Relaxed structures: amorphous Ta0.8Si0.2O2.06N0.23 on 4H-SiC

The learned potential PET-MAD made the insulator by melting and quenching. DFT then relaxed each cell, the stacks only partly.

A periodic stack with two interfaces, and hydrogen caps where the channel is cut (C120H24N8O72Si126Ta24), relaxed in r2SCAN:
374
Lattice="9.2284 5.328 0 -9.2284 5.328 0 0 0 45.132" pbc="T T T"
Si -4.606 2.683 -0.003
Si 1.554 2.688 -0.001
Si -3.05 5.299 0.024
Si 3.05 5.333 -0.002
Si 6.134 5.298 -0.003
Si 9.193 5.322 0.008
Si 1.531 8.006 0.011
Si 0.003 5.346 0.078
Si -4.611 7.976 0.1
Si -1.542 7.99 0.073
C -7.684 4.46 0.546
C 0.001 1.784 0.565
C -1.523 4.401 0.633
C 1.538 4.444 0.649
C 4.591 4.442 0.621
C -4.625 4.457 0.606
C 3.08 7.117 0.596
C 6.144 7.083 0.607
C 3.069 1.789 0.655
C 7.673 4.429 0.657
C -3.069 7.083 0.653
C 0.002 7.135 0.675
Si -0.003 1.783 2.491
Si 3.073 1.774 2.524
Si -7.685 4.444 2.484
Si -4.619 4.447 2.499
Si -1.535 4.423 2.513
Si 1.54 4.437 2.526
Si 4.607 4.444 2.519
Si -3.075 7.094 2.535
Si 0.001 7.113 2.539
Si 3.08 7.106 2.506
Si 6.154 7.1 2.5
Si -1.541 9.764 2.529
C -1.538 0.888 3.142
C 1.538 0.888 3.142
C -6.152 3.552 3.142
C -3.076 3.552 3.142
C 0 3.552 3.142
C 3.076 3.552 3.142
C 6.152 3.552 3.142
C -4.614 6.216 3.142
C -1.538 6.216 3.142
C 1.538 6.216 3.142
C 4.614 6.216 3.142
C 0 8.88 3.142
Si -1.538 0.888 5.036
Si 1.538 0.888 5.036
Si -6.152 3.552 5.036
Si -3.076 3.552 5.036
Si 0 3.552 5.036
Si 3.076 3.552 5.036
Si 6.152 3.552 5.036
Si -4.614 6.216 5.036
Si -1.538 6.216 5.036
Si 1.538 6.216 5.036
Si 4.614 6.216 5.036
Si 0 8.88 5.036
C -3.076 1.776 5.666
C 0 1.776 5.666
C 3.076 1.776 5.666
C -7.69 4.44 5.666
C -4.614 4.44 5.666
C -1.538 4.44 5.666
C 1.538 4.44 5.666
C 4.614 4.44 5.666
C 7.69 4.44 5.666
C -3.076 7.104 5.666
C 0 7.104 5.666
C 3.076 7.104 5.666
Si -3.076 1.776 7.554
Si 0 1.776 7.554
Si 3.076 1.776 7.554
Si -7.69 4.44 7.554
Si -4.614 4.44 7.554
Si -1.538 4.44 7.554
Si 1.538 4.44 7.554
Si 4.614 4.44 7.554
Si 7.69 4.44 7.554
Si -3.076 7.104 7.554
Si 0 7.104 7.554
Si 3.076 7.104 7.554
C 0 0 8.178
C -4.614 2.664 8.178
C -1.538 2.664 8.178
C 1.538 2.664 8.178
C 4.614 2.664 8.178
C -6.152 5.328 8.178
C -3.076 5.328 8.178
C 0 5.328 8.178
C 3.076 5.328 8.178
C 6.152 5.328 8.178
C -1.538 7.992 8.178
C 1.538 7.992 8.178
Si 0 0 10.071
Si -4.614 2.664 10.071
Si -1.538 2.664 10.071
Si 1.538 2.664 10.071
Si 4.614 2.664 10.071
Si -6.152 5.328 10.071
Si -3.076 5.328 10.071
Si 0 5.328 10.071
Si 3.076 5.328 10.071
Si 6.152 5.328 10.071
Si -1.538 7.992 10.071
Si 1.538 7.992 10.071
C -3.076 1.776 10.702
C 0 1.776 10.702
C 3.076 1.776 10.702
C -7.69 4.44 10.702
C -4.614 4.44 10.702
C -1.538 4.44 10.702
C 1.538 4.44 10.702
C 4.614 4.44 10.702
C 7.69 4.44 10.702
C -3.076 7.104 10.702
C 0 7.104 10.702
C 3.076 7.104 10.702
H -3.076 1.776 11.772
H 0 1.776 11.772
H 3.076 1.776 11.772
H -7.69 4.44 11.772
H -4.614 4.44 11.772
H -1.538 4.44 11.772
H 1.538 4.44 11.772
H 4.614 4.44 11.772
H 7.69 4.44 11.772
H -3.076 7.104 11.772
H 0 7.104 11.772
H 3.076 7.104 11.772
H -3.076 1.776 15.632
H 0 1.776 15.632
H 3.076 1.776 15.632
H -7.69 4.44 15.632
H -4.614 4.44 15.632
H -1.538 4.44 15.632
H 1.538 4.44 15.632
H 4.614 4.44 15.632
H 7.69 4.44 15.632
H -3.076 7.104 15.632
H 0 7.104 15.632
H 3.076 7.104 15.632
C -3.076 1.776 16.702
C 0 1.776 16.702
C 3.076 1.776 16.702
C -7.69 4.44 16.702
C -4.614 4.44 16.702
C -1.538 4.44 16.702
C 1.538 4.44 16.702
C 4.614 4.44 16.702
C 7.69 4.44 16.702
C -3.076 7.104 16.702
C 0 7.104 16.702
C 3.076 7.104 16.702
Si 0 0 17.333
Si -4.614 2.664 17.333
Si -1.538 2.664 17.333
Si 1.538 2.664 17.333
Si 4.614 2.664 17.333
Si -6.152 5.328 17.333
Si -3.076 5.328 17.333
Si 0 5.328 17.333
Si 3.076 5.328 17.333
Si 6.152 5.328 17.333
Si -1.538 7.992 17.333
Si 1.538 7.992 17.333
C 0 0 19.227
C -4.614 2.664 19.227
C -1.538 2.664 19.227
C 1.538 2.664 19.227
C 4.614 2.664 19.227
C -6.152 5.328 19.227
C -3.076 5.328 19.227
C 0 5.328 19.227
C 3.076 5.328 19.227
C 6.152 5.328 19.227
C -1.538 7.992 19.227
C 1.538 7.992 19.227
Si -3.076 1.776 19.85
Si 0 1.776 19.85
Si 3.076 1.776 19.85
Si -7.69 4.44 19.85
Si -4.614 4.44 19.85
Si -1.538 4.44 19.85
Si 1.538 4.44 19.85
Si 4.614 4.44 19.85
Si 7.69 4.44 19.85
Si -3.076 7.104 19.85
Si 0 7.104 19.85
Si 3.076 7.104 19.85
C -3.076 1.776 21.738
C 0 1.776 21.738
C 3.076 1.776 21.738
C -7.69 4.44 21.738
C -4.614 4.44 21.738
C -1.538 4.44 21.738
C 1.538 4.44 21.738
C 4.614 4.44 21.738
C 7.69 4.44 21.738
C -3.076 7.104 21.738
C 0 7.104 21.738
C 3.076 7.104 21.738
Si -1.538 0.888 22.368
Si 1.538 0.888 22.368
Si -6.152 3.552 22.368
Si -3.076 3.552 22.368
Si 0 3.552 22.368
Si 3.076 3.552 22.368
Si 6.152 3.552 22.368
Si -4.614 6.216 22.368
Si -1.538 6.216 22.368
Si 1.538 6.216 22.368
Si 4.614 6.216 22.368
Si 0 8.88 22.368
C -1.538 0.888 24.262
C 1.538 0.888 24.262
C -6.152 3.552 24.262
C -3.076 3.552 24.262
C 0 3.552 24.262
C 3.076 3.552 24.262
C 6.152 3.552 24.262
C -4.614 6.216 24.262
C -1.538 6.216 24.262
C 1.538 6.216 24.262
C 4.614 6.216 24.262
C 0 8.88 24.262
Si 0.002 1.774 24.889
Si -4.622 4.436 24.892
Si -1.537 4.434 24.876
Si 1.546 4.443 24.933
Si 4.607 4.44 24.891
Si -6.15 7.104 24.885
Si -3.071 7.113 24.866
Si 0.005 7.102 24.902
Si 3.078 7.114 24.933
Si 6.15 7.094 24.887
Si -1.541 9.758 24.864
Si 1.541 9.763 24.892
C -1.544 4.415 26.745
C -3.062 7.124 26.723
C -1.538 9.738 26.714
C 0.008 1.767 26.782
C -7.684 4.437 26.774
C -4.626 4.438 26.789
C 4.597 4.439 26.774
C -6.143 7.107 26.76
C 0.024 7.085 26.794
C 6.152 7.066 26.769
C 1.559 4.448 26.896
C 3.09 7.143 26.886
Si -3.086 5.353 27.289
Si -0.023 10.624 27.324
Si -1.54 2.627 27.36
Si 1.552 2.634 27.436
Si -6.163 5.349 27.41
Si -0.029 5.309 27.412
Si 6.17 5.267 27.359
Si -4.604 7.98 27.351
Si -1.509 7.974 27.411
Si -4.549 2.682 27.451
Si 3.125 5.369 27.498
Si 1.515 8.018 27.482
O -3.091 5.471 28.895
O -0.146 10.412 28.928
O -1.625 2.523 28.989
O 6.168 4.995 28.982
O -0.278 5.287 29.044
O -6.252 5.476 29.036
O -4.495 7.986 29.008
O 1.599 2.463 29.051
O -4.267 2.708 29.115
O 3.348 5.573 29.144
O 1.354 8.16 29.136
N -1.47 7.95 29.156
Si -2.84 2.715 30.048
Ta -3.102 8.704 30.114
Ta -1.718 5.719 30.208
Ta 0.177 9.171 30.327
Ta -6.973 6.609 30.451
Ta 4.215 6.086 30.773
O -2.364 4.038 30.893
O -8.456 5.731 31
O 6.054 6.787 30.994
O -3.056 7.004 31.17
O 4.975 4.433 31.288
O -1.425 9.029 31.457
O 2.494 2.841 31.576
O -0.598 6.427 31.606
O -5.875 5.439 31.657
O 3.945 7.905 31.684
O 1.344 8.822 31.915
O 2.793 5.614 31.973
Ta -6.15 3.876 32.585
Ta -1.777 7.387 32.806
Ta 2.609 3.997 33.049
O -2.725 5.92 33.594
O -2.907 8.707 33.615
O 0.905 3.925 33.704
O 4.501 5.246 33.915
O 3.242 2.473 34.069
O -5.04 4.587 34.139
O -0.545 7.327 34.225
O 2.664 8.025 34.439
Si 5.926 4.664 34.463
O 7.113 5.743 34.598
O 2.46 4.988 35.187
Ta -3.493 5.212 35.161
Ta 3.531 6.527 35.266
O -2.497 3.686 35.355
O -7.082 5.625 35.433
O -0.296 2.463 35.502
Si -6.237 7.038 35.464
Ta 0.872 3.909 35.797
Si -0.75 6.948 35.799
O 5.258 6.937 35.767
Ta -2.012 1.812 35.983
O 5.567 4.099 36.007
O -4.725 6.735 35.984
Ta -6.433 3.949 36.13
O 0.021 5.575 36.096
N -2.362 6.641 36.29
O -0.081 8.234 36.506
N 2.291 2.743 36.586
O -4.793 4.338 36.722
O 2.945 7.297 36.89
O 8.184 5.666 37.023
Ta -3.526 7.978 37.159
O -2.376 2.396 37.777
O 1.78 9.346 37.764
O 0.741 3.963 37.854
Ta -0.436 9.532 37.895
O -2.105 8.658 38.25
O 4.218 2.648 38.402
Ta 2.275 2.78 38.603
O 1.276 1.204 38.678
O 1.102 6.835 38.739
O -4.717 2.748 39.176
O -1.531 4.605 39.241
Ta 2.65 8.09 39.273
Ta 0.329 5.257 39.386
Ta -2.75 3.137 39.482
O 0.086 9.931 39.637
O 1.746 4.128 40.014
Si -7.851 5.663 40.125
O -6.8 4.353 40.229
O -1.849 1.894 40.47
O -6.55 6.84 40.538
O 2.52 7.043 40.886
N -0.07 6.073 41.125
O -3.349 3.844 41.234
O 7.04 4.772 41.227
O -2.721 7.298 41.328
O 0.485 0.991 41.37
O 4.235 3.536 41.377
Ta -1.252 0.865 42.102
Ta 5.88 3.565 42.127
Ta 3.04 1.969 42.395
Ta 1.579 6.35 42.431
Ta -1.531 6.224 42.453
Si -3.157 3.53 42.791
N -1.785 2.513 43.253
N -6.103 5.725 43.327
N -2.858 5.115 43.43
O -4.473 2.832 43.489
O 1.706 2.8 43.474
O 6.137 5.13 43.495
O 2.887 5.415 43.469
O 8.915 5.353 43.541
N 0.037 5.596 43.535
O -1.659 7.899 43.524
O 1.533 7.907 43.468
O -4.569 7.972 43.576
Si -1.556 2.624 45.029
Si -6.137 5.384 45.011

A periodic stack with two interfaces, and hydrogen caps where the channel is cut (C120H24N8O72Si126Ta24), relaxed in r2SCAN:
374
Lattice="9.2284 5.328 0 -9.2284 5.328 0 0 0 45.4053" pbc="T T T"
Si -6.153 5.3 0.03
Si -0.022 5.333 0.029
Si 3.051 5.301 0.026
Si 6.116 5.302 0.021
Si -4.639 7.96 0.025
Si -1.575 7.976 0.001
Si -3.085 5.328 0.06
C -0.032 1.744 0.603
C 3.04 1.758 0.594
C -4.618 4.417 0.618
C -1.552 4.422 0.626
C 1.51 4.404 0.599
C 4.574 4.407 0.645
C -0.019 7.111 0.633
C 3.095 7.088 0.607
C 6.161 7.085 0.627
C 1.545 9.732 0.608
C -1.541 9.751 0.595
C -3.095 7.096 0.666
Si -3.071 1.772 2.511
Si -0.007 1.77 2.496
Si 3.065 1.777 2.501
Si -4.616 4.434 2.517
Si -1.539 4.435 2.517
Si 1.533 4.426 2.499
Si 4.604 4.433 2.521
Si -3.078 7.104 2.532
Si -0.005 7.108 2.516
Si 3.083 7.102 2.506
Si -1.535 9.765 2.501
Si 1.539 9.759 2.508
C -1.538 0.888 3.142
C 1.538 0.888 3.142
C -6.152 3.552 3.142
C -3.076 3.552 3.142
C 0 3.552 3.142
C 3.076 3.552 3.142
C 6.152 3.552 3.142
C -4.614 6.216 3.142
C -1.538 6.216 3.142
C 1.538 6.216 3.142
C 4.614 6.216 3.142
C 0 8.88 3.142
Si -1.538 0.888 5.036
Si 1.538 0.888 5.036
Si -6.152 3.552 5.036
Si -3.076 3.552 5.036
Si 0 3.552 5.036
Si 3.076 3.552 5.036
Si 6.152 3.552 5.036
Si -4.614 6.216 5.036
Si -1.538 6.216 5.036
Si 1.538 6.216 5.036
Si 4.614 6.216 5.036
Si 0 8.88 5.036
C -3.076 1.776 5.666
C 0 1.776 5.666
C 3.076 1.776 5.666
C -7.69 4.44 5.666
C -4.614 4.44 5.666
C -1.538 4.44 5.666
C 1.538 4.44 5.666
C 4.614 4.44 5.666
C 7.69 4.44 5.666
C -3.076 7.104 5.666
C 0 7.104 5.666
C 3.076 7.104 5.666
Si -3.076 1.776 7.554
Si 0 1.776 7.554
Si 3.076 1.776 7.554
Si -7.69 4.44 7.554
Si -4.614 4.44 7.554
Si -1.538 4.44 7.554
Si 1.538 4.44 7.554
Si 4.614 4.44 7.554
Si 7.69 4.44 7.554
Si -3.076 7.104 7.554
Si 0 7.104 7.554
Si 3.076 7.104 7.554
C 0 0 8.178
C -4.614 2.664 8.178
C -1.538 2.664 8.178
C 1.538 2.664 8.178
C 4.614 2.664 8.178
C -6.152 5.328 8.178
C -3.076 5.328 8.178
C 0 5.328 8.178
C 3.076 5.328 8.178
C 6.152 5.328 8.178
C -1.538 7.992 8.178
C 1.538 7.992 8.178
Si 0 0 10.071
Si -4.614 2.664 10.071
Si -1.538 2.664 10.071
Si 1.538 2.664 10.071
Si 4.614 2.664 10.071
Si -6.152 5.328 10.071
Si -3.076 5.328 10.071
Si 0 5.328 10.071
Si 3.076 5.328 10.071
Si 6.152 5.328 10.071
Si -1.538 7.992 10.071
Si 1.538 7.992 10.071
C -3.076 1.776 10.702
C 0 1.776 10.702
C 3.076 1.776 10.702
C -7.69 4.44 10.702
C -4.614 4.44 10.702
C -1.538 4.44 10.702
C 1.538 4.44 10.702
C 4.614 4.44 10.702
C 7.69 4.44 10.702
C -3.076 7.104 10.702
C 0 7.104 10.702
C 3.076 7.104 10.702
H -3.076 1.776 11.772
H 0 1.776 11.772
H 3.076 1.776 11.772
H -7.69 4.44 11.772
H -4.614 4.44 11.772
H -1.538 4.44 11.772
H 1.538 4.44 11.772
H 4.614 4.44 11.772
H 7.69 4.44 11.772
H -3.076 7.104 11.772
H 0 7.104 11.772
H 3.076 7.104 11.772
H -3.076 1.776 15.632
H 0 1.776 15.632
H 3.076 1.776 15.632
H -7.69 4.44 15.632
H -4.614 4.44 15.632
H -1.538 4.44 15.632
H 1.538 4.44 15.632
H 4.614 4.44 15.632
H 7.69 4.44 15.632
H -3.076 7.104 15.632
H 0 7.104 15.632
H 3.076 7.104 15.632
C -3.076 1.776 16.702
C 0 1.776 16.702
C 3.076 1.776 16.702
C -7.69 4.44 16.702
C -4.614 4.44 16.702
C -1.538 4.44 16.702
C 1.538 4.44 16.702
C 4.614 4.44 16.702
C 7.69 4.44 16.702
C -3.076 7.104 16.702
C 0 7.104 16.702
C 3.076 7.104 16.702
Si 0 0 17.333
Si -4.614 2.664 17.333
Si -1.538 2.664 17.333
Si 1.538 2.664 17.333
Si 4.614 2.664 17.333
Si -6.152 5.328 17.333
Si -3.076 5.328 17.333
Si 0 5.328 17.333
Si 3.076 5.328 17.333
Si 6.152 5.328 17.333
Si -1.538 7.992 17.333
Si 1.538 7.992 17.333
C 0 0 19.227
C -4.614 2.664 19.227
C -1.538 2.664 19.227
C 1.538 2.664 19.227
C 4.614 2.664 19.227
C -6.152 5.328 19.227
C -3.076 5.328 19.227
C 0 5.328 19.227
C 3.076 5.328 19.227
C 6.152 5.328 19.227
C -1.538 7.992 19.227
C 1.538 7.992 19.227
Si -3.076 1.776 19.85
Si 0 1.776 19.85
Si 3.076 1.776 19.85
Si -7.69 4.44 19.85
Si -4.614 4.44 19.85
Si -1.538 4.44 19.85
Si 1.538 4.44 19.85
Si 4.614 4.44 19.85
Si 7.69 4.44 19.85
Si -3.076 7.104 19.85
Si 0 7.104 19.85
Si 3.076 7.104 19.85
C -3.076 1.776 21.738
C 0 1.776 21.738
C 3.076 1.776 21.738
C -7.69 4.44 21.738
C -4.614 4.44 21.738
C -1.538 4.44 21.738
C 1.538 4.44 21.738
C 4.614 4.44 21.738
C 7.69 4.44 21.738
C -3.076 7.104 21.738
C 0 7.104 21.738
C 3.076 7.104 21.738
Si -1.538 0.888 22.369
Si 1.538 0.888 22.369
Si -6.152 3.552 22.369
Si -3.076 3.552 22.369
Si 0 3.552 22.369
Si 3.076 3.552 22.369
Si 6.152 3.552 22.369
Si -4.614 6.216 22.369
Si -1.538 6.216 22.369
Si 1.538 6.216 22.369
Si 4.614 6.216 22.369
Si 0 8.88 22.369
C -1.538 0.888 24.262
C 1.538 0.888 24.262
C -6.152 3.552 24.262
C -3.076 3.552 24.262
C 0 3.552 24.262
C 3.076 3.552 24.262
C 6.152 3.552 24.262
C -4.614 6.216 24.262
C -1.538 6.216 24.262
C 1.538 6.216 24.262
C 4.614 6.216 24.262
C 0 8.88 24.262
Si -3.073 1.779 24.878
Si 0.01 1.782 24.901
Si 3.079 1.779 24.888
Si -7.684 4.444 24.874
Si -1.545 4.447 24.904
Si 1.533 4.449 24.904
Si 4.615 4.437 24.898
Si 7.687 4.437 24.889
Si -4.614 4.451 24.869
Si -3.067 7.114 24.912
Si 0.008 7.09 24.922
Si 3.068 7.097 24.883
C -7.677 4.462 26.742
C -4.616 4.476 26.728
C -3.07 1.796 26.769
C 0.027 1.804 26.817
C 3.094 1.797 26.762
C 4.622 4.45 26.8
C -1.571 4.462 26.805
C 1.526 4.468 26.796
C 7.692 4.456 26.779
C 3.074 7.098 26.768
C -3.038 7.15 26.821
C 0.034 7.077 26.852
Si 0.016 0.009 27.341
Si -4.626 2.702 27.291
Si -1.538 2.68 27.384
Si 1.595 2.708 27.424
Si 4.627 2.674 27.434
Si 3.081 5.327 27.423
Si -6.147 5.357 27.376
Si -3.119 5.378 27.421
Si 6.154 5.356 27.375
Si 1.574 8.032 27.402
Si -0.032 5.278 27.5
Si -1.469 8.017 27.457
O -4.77 2.799 28.891
O -1.513 2.711 29.023
O 1.77 2.925 29.034
O -6.071 5.42 29.022
O -3.351 5.544 29.041
O 6.15 5.463 29.028
O 1.669 8.258 29.038
O 0.028 10.53 28.974
O 3.114 5.226 29.069
O -4.691 7.933 29.079
O -1.129 8.122 29.07
O -0.207 4.992 29.168
Si -0.867 3.772 30.075
Ta -4.745 6.173 30.274
Ta -0.024 9.193 30.284
Ta 2.827 3.823 30.43
Ta 3.368 8.247 30.42
Ta 6.022 5.394 30.878
O 3.191 2.038 31.107
O 0.181 2.982 31.078
O -2.064 4.175 31.114
O -1.729 9.462 31.147
N 4.592 7.009 31.238
N -4.92 4.346 31.256
O 4.549 4.298 31.304
O -8.679 5.424 31.39
O 1.444 8.033 31.357
O 1.875 5.121 31.576
O -3.395 6.801 31.69
N -2.089 1.429 31.844
Ta -3.333 2.997 31.998
Ta -0.065 1.561 32.383
Ta 1.302 6.592 32.785
O 1.516 1.992 33.437
O -0.154 7.624 33.407
Ta -3.302 7.001 33.513
O -0.986 3 33.721
O 2.658 7.477 33.721
O 8.819 5.341 33.757
O -3.654 3.084 33.858
O -5.065 7.258 33.99
O -2.609 5.43 34.218
O 1.043 5.363 34.275
O -2.415 8.457 34.297
Si 2.635 2.089 34.587
Ta -0.63 9.18 34.715
Ta -2.154 3.632 34.962
O 2.611 3.533 35.341
Si 2.479 7.733 35.341
Si 1.86 4.937 35.62
O -6.695 6.164 35.597
N 1.129 8.766 35.662
O 2.788 6.247 35.931
O -5.671 3.349 36.105
O -0.757 2.333 36.273
O 7.937 4.903 36.254
O -3.18 2.789 36.503
O -1.574 4.751 36.521
Ta -7.05 4.808 36.904
Si -0.73 0.869 37.037
O 1.016 4.837 36.985
O 0.773 0.58 37.506
Ta -4.496 3.332 37.802
O -5.352 5.03 37.841
Ta -1.395 3.508 37.897
O -1.457 1.459 38.417
O 1.797 9.052 38.541
Si 1.061 5.267 38.57
O 4.076 7.27 38.762
O -2.962 3.849 38.86
O 0.578 6.754 38.944
O -0.09 4.179 39.067
O 2.559 4.94 39.104
O 5.707 5.197 39.233
O -0.695 9.697 39.437
Ta 0.653 8.526 39.897
Ta 3.997 5.701 40.111
Ta 7.195 5.778 40.196
O 2.699 6.781 41.144
O 5.403 6.769 41.14
O 0.615 1.634 41.232
O -1.625 2.15 41.172
O 1.355 9.579 41.329
O 4.357 4.327 41.391
N -4.313 4.283 41.49
O 7.198 4.475 41.501
O -6.094 6.513 41.534
O -0.054 7.118 41.497
O 1.141 4.531 41.632
O -3.127 7.009 41.706
O -1.649 4.472 41.807
Ta -3.217 2.946 42.215
Ta -0.006 3.166 42.269
Ta -7.713 5.853 42.433
Ta -4.581 5.881 42.382
Ta -1.41 6.265 42.51
Ta 5.759 3.766 42.607
Ta 1.661 6.177 42.612
N 1.247 2.446 43.589
O -1.576 2.744 43.699
N -0.092 5.473 43.72
O -1.751 7.89 43.743
O -4.352 2.657 43.755
N 5.927 5.125 43.768
O -9.011 5.226 43.751
O -6.11 5.339 43.759
O 2.879 5.344 43.781
O -3.101 5.408 43.812
O 1.578 7.745 43.764
O -4.583 7.857 43.77
Si 1.478 2.616 45.303
Si -1.552 2.648 45.375
Si 1.54 7.949 45.396
Si 4.651 7.962 45.383
Si 0.007 10.619 45.378
